Relaxed surfaces of La5Bi2Sb2 (C2/m)

Miller indices refer to the conventional cell with roughly a = 14.6 Å, b = 6.5 Å, c = 10.3 Å, beta = 135.0°. A slab's termination, or an adsorbate's site, needn't be the most stable one. Unless it was free, the lattice is the bulk crystal's, which may come from another functional.

A (010) slab (8 Bi, 20 La and 8 Sb atoms), relaxed in r2SCAN+rVV10:
36
Lattice="10.2315 0 0 -0.0092 10.2913 0 0 0 25.4191" pbc="T T F"
Bi 4.068 2.055 7.658
Bi 6.154 8.236 7.658
Sb 8.171 4.105 7.761
Sb 2.051 6.186 7.761
La 1.026 3.193 7.943
La 9.196 7.098 7.943
La 7.123 1.074 7.978
La 3.099 9.217 7.978
La 5.111 5.146 8.112
La 4.097 2.034 11.045
La 6.126 8.258 11.045
La 0 0 11.145
Sb 7.164 1.008 11.107
Bi 1.013 3.102 11.11
La 8.136 4.081 11.078
La 2.087 6.211 11.078
Bi 9.209 7.189 11.11
Sb 3.058 9.283 11.107
La 7.207 1.065 14.341
Bi 4.098 2.044 14.309
Sb 8.179 4.138 14.312
La 5.111 5.146 14.274
Sb 2.044 6.154 14.312
Bi 6.124 8.248 14.309
La 3.015 9.226 14.341
La 1.015 3.112 14.374
La 9.208 7.179 14.374
La 0 0 17.307
La 8.22 4.071 17.441
La 2.003 6.22 17.441
La 4.085 1.953 17.476
La 6.137 8.338 17.476
Sb 7.171 1.04 17.658
Sb 3.051 9.251 17.658
Bi 1.043 3.09 17.761
Bi 9.179 7.201 17.761

A (20-3) slab (8 Bi, 20 La and 8 Sb atoms), relaxed in r2SCAN+rVV10:
36
Lattice="6.5194 0 0 3.2597 16.2581 0 0 0 25.4225" pbc="T T F"
Bi 6.519 3.275 7.613
Bi 6.519 9.694 7.682
Sb 3.26 0.005 7.838
Sb 3.26 13.028 7.766
La 3.26 3.144 7.921
La 6.519 13.043 7.914
La 3.26 9.868 7.976
La 6.519 6.492 8.07
La 3.26 16.231 8.15
La 6.519 3.26 11.047
La 3.26 13.003 11.047
La 3.26 -0.002 11.09
Bi 3.26 3.246 11.09
La 3.26 6.555 11.083
La 6.519 9.719 11.099
Sb 3.26 9.788 11.114
Bi 6.519 13.009 11.107
Sb 6.519 6.48 11.159
La 6.519 0.05 14.324
La 3.26 3.213 14.339
Sb 6.519 3.288 14.263
Bi 3.26 6.522 14.333
La 3.26 9.77 14.332
Bi 3.26 13.018 14.315
Sb 6.519 16.239 14.308
La 6.519 6.509 14.376
La 6.519 13.024 14.376
La 6.519 9.796 17.272
La 6.519 3.277 17.353
La 6.519 16.159 17.446
La 3.26 6.624 17.502
La 3.26 12.984 17.509
Sb 3.26 9.764 17.585
Bi 6.519 0.075 17.741
Sb 6.519 12.999 17.657
Bi 6.519 6.493 17.81

A (40-1) slab (8 Bi, 20 La and 8 Sb atoms), relaxed in r2SCAN+rVV10:
36
Lattice="6.5194 0 0 -3.2597 16.1913 0 0 0 25.4861" pbc="T T F"
Sb 0 3.3 7.719
Bi 3.26 12.969 7.739
Bi 3.26 0.032 7.75
Sb 0 9.649 7.801
La 3.26 3.228 8.001
La 3.26 9.77 7.976
La 0 12.944 7.988
La 0 0.042 8.128
La 0 6.473 8.057
La 0 3.187 11.029
Sb 3.26 3.206 11.127
La 0 9.743 11.108
Sb 0 12.98 11.14
La 3.26 13.007 11.12
La 0 16.188 11.072
Bi 0 6.453 11.193
La 3.26 6.456 11.159
Bi 3.26 9.743 11.157
Bi 0 3.248 14.293
La 3.26 3.245 14.327
Sb 3.26 12.912 14.346
Bi 0 16.15 14.329
Sb 3.26 6.496 14.359
La 3.26 9.704 14.414
La 0 12.885 14.366
La 3.26 16.149 14.378
La 0 6.514 14.457
La 0 3.228 17.429
La 0 9.659 17.358
La 3.26 6.473 17.486
La 3.26 12.948 17.499
La 0 16.122 17.51
Sb 0 0.052 17.685
Bi 3.26 9.669 17.736
Bi 0 12.924 17.748
Sb 0 6.401 17.767

A (110) slab (6 Bi, 15 La and 6 Sb atoms), relaxed in r2SCAN+rVV10:
27
Lattice="7.9515 0 0 1.3749 7.8378 0 0 0 31.0257" pbc="T T F"
La 7.967 2.497 8.115
Bi 2.612 7.497 8.182
La 3.939 4.733 9.126
Sb 5.286 1.808 9.367
La 8.166 6.928 10.358
Sb 1.332 3.871 10.571
La 2.67 0.923 11.015
Bi 5.361 5.85 11.675
La 6.673 2.913 12.217
La 2.65 4.95 13.369
Bi 3.957 2.012 13.816
La 6.67 6.931 14.465
Sb 7.97 4.002 14.962
La 1.336 1.121 15.513
Sb 4.029 6.078 16.064
La 5.329 3.15 16.561
Bi 6.667 0.231 17.209
La 1.398 5.13 17.656
La 5.326 7.168 18.809
Bi 6.638 4.23 19.351
La 7.954 1.319 20.011
Sb 2.716 6.209 20.455
La 3.833 3.152 20.668
Sb 5.338 0.435 21.659
La 8.06 5.348 21.9
Bi 1.436 2.583 22.843
La 4.033 7.583 22.911

A (11-1) slab (6 Bi, 15 La and 6 Sb atoms), relaxed in r2SCAN+rVV10:
27
Lattice="7.9515 0 0 -1.2978 7.851 0 0 0 31.0418" pbc="T T F"
La 2.929 1.929 8.058
Sb 5.445 3.553 8.342
La -0.099 5.39 9.173
Bi 2.695 7.14 9.265
La 6.394 1.274 10.405
Bi 1.301 2.92 10.555
La 4.008 4.765 11.115
Sb 6.596 6.583 11.719
La 2.636 0.414 12.213
La -0.006 4.108 13.36
Sb 2.645 5.817 13.854
La 5.226 7.665 14.445
Bi 1.308 1.583 14.942
La 3.943 3.398 15.521
Bi 6.577 5.212 16.099
La 1.362 6.982 16.597
Sb 5.241 0.978 17.188
La -0.06 2.687 17.682
La 5.249 6.381 18.828
Sb 1.289 0.213 19.323
La 3.877 2.03 19.926
Bi 6.585 3.875 20.487
La 1.491 5.521 20.636
Bi 3.893 7.506 21.777
La 0.033 1.405 21.869
Sb 2.44 3.242 22.7
La 4.956 4.866 22.983

A (201) slab (16 Bi, 40 La and 16 Sb atoms), relaxed in r2SCAN+rVV10:
72
Lattice="13.0389 0 0 3.2597 16.1826 0 0 0 28.0643" pbc="T T F"
Sb 6.521 0.595 7.83
Sb 13.046 0.73 7.856
La 9.775 0.594 8.025
La 3.27 0.655 8.051
Bi 13.042 7.045 8.06
Bi 6.5 5.487 8.311
La 3.241 5.392 8.689
La 9.761 5.416 8.651
La 2.045 9.407 9.281
La 11.031 9.44 9.252
Bi 13.042 14.041 9.583
Bi 6.515 14.182 9.706
La 3.248 14.502 9.987
La 9.79 14.496 10.026
La 6.519 2.746 10.202
Sb 3.237 2.724 10.431
Sb 9.798 2.733 10.358
La 13.033 2.438 10.54
Sb 9.753 7.255 11.116
La 6.503 7.106 11.166
Sb 3.263 7.21 11.169
La 13.032 7.086 11.393
Bi 3.28 11.545 11.487
Bi 9.764 11.532 11.49
La 13.042 11.59 11.812
La 6.522 11.72 11.82
La 9.754 0.006 12.244
La 3.302 0.028 12.345
Bi 6.513 4.532 13.021
La 9.78 4.622 13
La 3.246 4.584 13.095
Bi 13.032 4.47 13.17
Sb 6.519 9.046 13.706
La 3.242 9.127 13.745
La 9.79 9.123 13.737
Sb 13.031 9.024 13.838
Sb 13.045 13.635 14.166
La 3.247 13.536 14.267
La 9.796 13.532 14.258
Sb 6.518 13.613 14.298
Bi 9.784 2.006 14.834
La 6.532 1.893 14.909
Bi 3.265 1.945 14.983
La 13.037 1.855 15.003
La 6.476 6.448 15.658
La 13.063 6.471 15.76
La 6.515 10.939 16.184
La 13.034 11.069 16.192
Bi 3.274 11.127 16.513
Bi 9.757 11.114 16.516
La 13.044 15.573 16.611
Sb 9.774 15.449 16.835
La 6.535 15.553 16.837
Sb 3.284 15.403 16.888
La 9.784 4.038 17.464
Sb 13.018 3.743 17.645
Sb 6.541 3.752 17.572
La 3.259 3.73 17.801
La 3.247 8.163 17.978
La 9.79 8.157 18.016
Bi 6.523 8.477 18.298
Bi 13.035 8.618 18.421
La 10.993 13.252 18.723
La 15.046 13.219 18.751
La 6.537 1.085 19.315
La 13.056 1.06 19.353
Bi 3.278 0.989 19.693
Bi 13.034 15.614 19.943
La 6.507 5.821 19.953
La 13.042 5.882 19.979
Sb 9.771 5.747 20.148
Sb 3.257 5.881 20.173

A (001) slab (4 Bi, 10 La and 4 Sb atoms), relaxed in r2SCAN+rVV10 with the first 7 atoms held:
18
Lattice="6.5194 0 0 3.2597 7.2527 0 0 0 28.6872" pbc="T T F"
La 3.26 4.325 12.129
Bi 6.519 4.352 12.137
La 3.26 0 13.608
Bi 3.26 2.901 15.079
La 6.519 2.927 15.087
Sb 6.519 5.81 16.482
La 3.26 5.875 16.502
Bi 6.519 2.917 7.637
La 3.26 3.033 7.905
Sb 3.26 5.798 9.213
La 6.519 5.741 9.281
La 6.519 1.441 10.525
Sb 3.26 1.436 10.666
La 3.26 1.405 17.994
Sb 6.519 1.548 17.978
La 6.519 4.486 19.277
Bi 3.26 4.258 19.67
La 3.26 7.198 20.555

A (001) slab (8 Bi, 20 La and 8 Sb atoms), relaxed in r2SCAN+rVV10:
36
Lattice="6.5194 0 0 0 14.5054 0 0 0 30.1581" pbc="T T F"
La 3.26 0.062 8.145
Bi 0 10.345 8.96
Bi 3.26 2.97 9.11
La 3.26 10.329 9.38
La 0 2.889 9.482
Sb 0 5.806 10.631
La 0 13.148 10.71
La 3.26 5.795 10.793
Sb 3.26 13.109 10.797
La 0 8.755 11.899
Sb 3.26 8.764 12.108
La 3.26 1.484 12.225
Sb 0 1.489 12.276
La 0 4.416 13.587
Bi 0 11.616 13.583
La 3.26 11.62 13.645
Bi 3.26 4.428 13.664
La 3.26 7.36 15.056
La 0 14.482 15.102
Bi 0 2.91 16.494
La 0 10.223 16.514
La 3.26 2.921 16.571
Bi 3.26 10.226 16.575
Sb 3.26 5.848 17.882
La 0 5.853 17.933
Sb 0 13.078 18.051
La 3.26 13.088 18.26
La 0 1.542 19.365
Sb 0 8.733 19.361
La 3.26 8.695 19.448
Sb 3.26 1.531 19.527
La 3.26 4.448 20.676
La 0 11.513 20.778
Bi 0 4.367 21.048
Bi 3.26 11.498 21.198
La 0 7.275 22.013

A (210) slab (12 Bi, 30 La and 12 Sb atoms), relaxed in r2SCAN+rVV10 with the first 27 atoms held:
54
Lattice="10.2315 0 0 -0.0092 16.6109 0 0 0 30.1296" pbc="T T F"
La 2.087 6.404 12.212
Sb 7.167 14.673 12.259
La 1.014 1.932 12.616
Bi 6.112 10.223 12.636
La 10.222 14.052 13.045
Bi 4.111 1.271 13.455
La 9.209 9.561 13.474
Sb 3.047 13.432 13.831
La 8.135 5.089 13.879
La 7.208 0.658 14.231
Sb 2.055 8.926 14.279
La 6.125 12.797 14.636
Bi 1.001 4.476 14.655
La 5.111 8.305 15.065
La 4.097 3.814 15.494
Bi 9.222 12.135 15.474
Sb 8.167 7.685 15.851
La 3.015 15.953 15.898
Sb 7.176 3.179 16.298
La 2.087 11.522 16.251
La 1.014 7.05 16.656
Bi 6.112 15.34 16.675
La 0 2.559 17.084
Bi 4.111 6.388 17.494
La 9.209 14.678 17.513
Sb 3.056 1.938 17.871
La 8.135 10.206 17.918
La 3.273 5.846 8.178
Bi 6.231 5.044 8.553
La 9.182 4.536 9.677
Sb 3.19 8.375 9.832
Sb 2.061 3.812 10.146
La 8.333 16.559 10.157
Bi 1.078 15.834 10.521
La 6.085 7.489 10.884
La 5.103 3.465 11.231
Bi 9.251 7.136 11.373
La 4.06 15.34 11.622
Sb 8.161 2.552 11.834
La 3.103 10.717 11.962
La 7.201 5.831 18.126
Sb 2.093 14.047 18.311
La 6.165 1.267 18.506
Bi 1.074 9.551 18.689
La 5.178 13 18.857
La 4.328 9.18 19.18
Bi 9.154 0.776 19.613
La 1.896 0.043 19.97
Sb 8.23 12.858 19.969
Sb 7.143 8.081 20.403
La 10.092 7.307 20.469
La 1.071 12.086 20.505
Bi 4.015 11.527 21.614
La 7.017 10.803 21.878

A (100) slab (6 Bi, 15 La and 6 Sb atoms), relaxed in r2SCAN+rVV10:
27
Lattice="6.5194 0 0 0 10.2315 0 0 0 30.0335" pbc="T T F"
Bi 0 6.078 7.699
La 3.26 5.937 7.939
Sb 3.26 2.934 8.798
La 0 3.1 8.935
La 3.26 0.052 10.056
La 0 7.196 10.836
Sb 3.26 7.189 10.803
Bi 0 4.12 11.931
La 3.26 4.108 11.929
La 0 1.026 13.043
Bi 3.26 1.014 13.031
La 3.26 8.101 13.93
Sb 0 8.142 13.951
La 0 5.111 15.017
Sb 0 2.08 16.083
La 3.26 2.121 16.103
La 0 9.196 16.99
Bi 3.26 9.209 17.003
Bi 0 6.102 18.102
La 3.26 6.114 18.105
La 0 3.027 19.197
Sb 3.26 3.033 19.231
La 3.26 10.17 19.977
La 0 7.123 21.099
Sb 3.26 7.288 21.235
La 3.26 4.285 22.095
Bi 0 4.144 22.334

A (31-3) slab (8 Bi, 20 La and 8 Sb atoms), relaxed in r2SCAN+rVV10 with the first 15 atoms held:
36
Lattice="10.2913 0 0 -5.141 11.0364 0 0 0 28.9483" pbc="T T F"
La 3.127 10.048 12.062
Bi 2.057 2.836 12.341
La 6.215 6.661 12.62
La -1.055 3.341 13.307
Bi 3.103 7.166 13.585
La -3.109 10.991 13.864
Sb 6.155 3.787 14.159
La 0.009 7.631 14.474
Sb 9.296 0.438 14.789
La 3.127 4.271 15.084
Bi -3.084 8.096 15.363
La 6.215 0.884 15.642
La 4.095 8.601 16.329
Bi 3.103 1.389 16.607
La 7.182 5.214 16.886
La 7.054 0.352 8.151
Sb 4.089 0.863 8.752
La 4.981 8.114 8.825
Bi 1.917 8.428 9.154
La 1.09 1.184 9.743
Bi 8.275 2.047 10.454
La -0.882 9.244 10.654
La 1.996 5.784 10.983
Sb -4.065 9.511 11.219
La 5.182 2.11 11.544
Sb -1.01 6.221 11.744
Sb 1.073 9.065 17.198
La -0.005 2.178 17.308
Sb 4.148 5.802 17.817
La -1.872 9.425 17.972
La 1.017 6.079 18.363
Bi 7.227 2.237 18.532
La 4.083 3.027 19.11
Bi -1.942 6.736 19.668
Sb 1.137 3.315 20.13
La -1.739 3.9 20.824
